Relaxed structures from a DFT study of these cases:
- (diisopropylamino)silane adsorbed on a full inhibitor layer of (dimethylamino)trimethylsilane (bound by SiMe3(NMe2) → SiC5H14N* + ½ H2; 2.0 per nm²) on bare Mo(110)
- the reaction SiH3(NiPr2) → SiH2(NiPr2)* + H* (SiH3(NiPr2) = (diisopropylamino)silane) at a full inhibitor layer of (dimethylamino)trimethylsilane (bound by SiMe3(NMe2) → SiC5H14N* + ½ H2; 2.0 per nm²) on bare Mo(110)
- (diisopropylamino)silane adsorbed on a full inhibitor layer of (dimethylamino)trimethylsilane (bound by SiMe3(NMe2) → SiC5H14N* + ½ H2; 2.0 per nm²), less one molecule per cell, on bare Mo(110)
- the reaction SiH3(NiPr2) → SiH2(NiPr2)* + H* (SiH3(NiPr2) = (diisopropylamino)silane) at a full inhibitor layer of (dimethylamino)trimethylsilane (bound by SiMe3(NMe2) → SiC5H14N* + ½ H2; 2.0 per nm²), less one molecule per cell, on bare Mo(110)

They can include metastable forms and reference structures, such as a clean host or a free molecule. Learned potentials proposed many of the starting structures, and made any amorphous part.

A slab (C16H45Mo88N3Si3), relaxed in r2SCAN+rVV10 with the first 44 atoms held:
155
Lattice="12.9631 0 0 -6.1003 11.8623 0 0 0 25" pbc="T T F"
Mo 6.482 0 6
Mo 9.15 0.539 6
Mo 11.819 1.078 6
Mo 1.525 1.618 6
Mo 4.194 2.157 6
Mo 6.863 2.696 6
Mo 9.532 3.235 6
Mo -0.762 3.774 6
Mo 1.906 4.314 6
Mo 4.575 4.853 6
Mo 7.244 5.392 6
Mo -3.05 5.931 6
Mo -0.381 6.47 6
Mo 2.288 7.01 6
Mo 4.957 7.549 6
Mo 7.625 8.088 6
Mo -2.669 8.627 6
Mo 0 9.166 6
Mo 2.669 9.706 6
Mo 5.338 10.245 6
Mo -4.957 10.784 6
Mo -2.288 11.323 6
Mo 0 0 8.223
Mo 2.669 0.539 8.223
Mo 5.338 1.078 8.223
Mo 8.007 1.618 8.223
Mo 10.676 2.157 8.223
Mo 0.381 2.696 8.223
Mo 3.05 3.235 8.223
Mo 5.719 3.774 8.223
Mo 8.388 4.314 8.223
Mo -1.906 4.853 8.223
Mo 0.763 5.392 8.223
Mo 3.431 5.931 8.223
Mo 6.1 6.47 8.223
Mo 8.769 7.01 8.223
Mo -1.525 7.549 8.223
Mo 1.144 8.088 8.223
Mo 3.813 8.627 8.223
Mo 6.482 9.166 8.223
Mo -3.813 9.706 8.223
Mo -1.144 10.245 8.223
Mo 1.525 10.784 8.223
Mo 4.194 11.323 8.223
Mo 6.464 0.022 10.431
Mo -0.759 3.753 10.424
Mo 4.979 7.537 10.426
Mo 7.615 8.106 10.422
Mo 9.146 0.54 10.465
Mo 11.812 1.08 10.464
Mo 1.527 1.618 10.468
Mo 4.184 2.139 10.459
Mo 6.876 2.728 10.461
Mo 9.539 3.238 10.457
Mo 1.893 4.305 10.463
Mo 4.574 4.845 10.454
Mo 7.252 5.399 10.468
Mo 9.894 5.921 10.467
Mo -0.385 6.463 10.478
Mo 2.297 7.007 10.462
Mo -2.67 8.617 10.461
Mo -0.004 9.172 10.467
Mo 2.66 9.704 10.467
Mo 5.334 10.247 10.464
Mo -4.937 10.8 10.465
Mo -2.285 11.316 10.452
Mo 0.008 0.046 12.587
Mo 5.318 1.07 12.563
Mo 8.041 1.648 12.581
Mo 10.699 2.179 12.595
Mo 3.02 3.293 12.598
Mo 5.703 3.786 12.575
Mo -1.94 4.843 12.582
Mo 0.761 5.402 12.608
Mo 3.448 5.976 12.605
Mo 6.096 6.476 12.565
Mo 8.803 6.98 12.61
Mo -1.533 7.579 12.649
Mo 3.885 8.614 12.635
Mo 6.548 9.177 12.586
Mo -3.804 9.707 12.589
Mo -1.138 10.199 12.578
Mo 1.484 10.814 12.645
Mo 2.667 0.523 12.72
Mo 0.403 2.68 12.663
Mo 1.112 8.07 12.705
Mo 4.203 11.339 12.693
Mo 8.317 4.262 12.791
H 8.583 0.155 13.746
H 5.015 9.73 13.699
H 1.794 6.486 13.768
C -2.678 6.382 14.332
Si 2.453 9.444 14.446
C 1.539 3.269 14.526
H -2.056 5.428 14.522
H 2.64 3.563 14.609
H -2.002 7.153 14.795
H 1.077 4.15 15.008
H 4.87 0.387 15.071
N 2.767 0.628 15.124
H 4.324 2.073 15.241
N 8.347 4.345 15.186
H 12.535 0.229 15.25
H 6.291 4.878 15.343
H 6.8 7.201 15.288
H 8.82 2.295 15.365
H 10.224 3.365 15.409
H -2.78 10.468 15.371
H -4.529 10.755 15.385
C 4.123 1.045 15.547
H 6.638 3.145 15.456
Si 8.999 5.984 15.636
Si 1.512 1.82 15.698
C 9.188 3.255 15.739
C 6.989 4.141 15.744
C -3.567 11.151 15.713
H 0.986 11.071 15.818
H 3.786 7.243 15.89
C -0.099 0.93 16.025
C 7.616 7.181 16.014
H 8.031 8.194 16.036
H 12.067 1.675 16.119
H 5.214 9.372 16.062
N 2.457 9.675 16.144
H 4.246 0.956 16.635
C 1.469 10.618 16.694
H 9.149 3.245 16.836
H 6.999 4.205 16.842
H -3.539 11.192 16.812
H 8.974 0.388 16.875
H 2.352 7.073 16.91
C 3.364 7.483 16.871
H -0.109 9.156 16.854
H -0.033 0.384 16.972
H 7.206 6.962 17.006
C 4.768 9.565 17.042
C 3.351 8.993 17.093
H -2.141 5.198 17.182
H 4.762 10.643 17.203
H 2.944 3.069 17.346
C 9.925 5.816 17.264
C 2.054 2.439 17.393
C 0.382 9.898 17.488
C 2.12 11.749 17.485
H -2.72 6.814 17.58
H 3.975 6.993 17.633
H 7.466 0.622 17.779
H 1.246 3.047 17.81
H 5.401 9.1 17.803
H -0.37 10.61 17.841
H 2.244 1.627 18.101
H 9.3 5.408 18.063
H 2.944 9.179 18.093
H 0.79 9.388 18.365
H 2.601 11.385 18.396
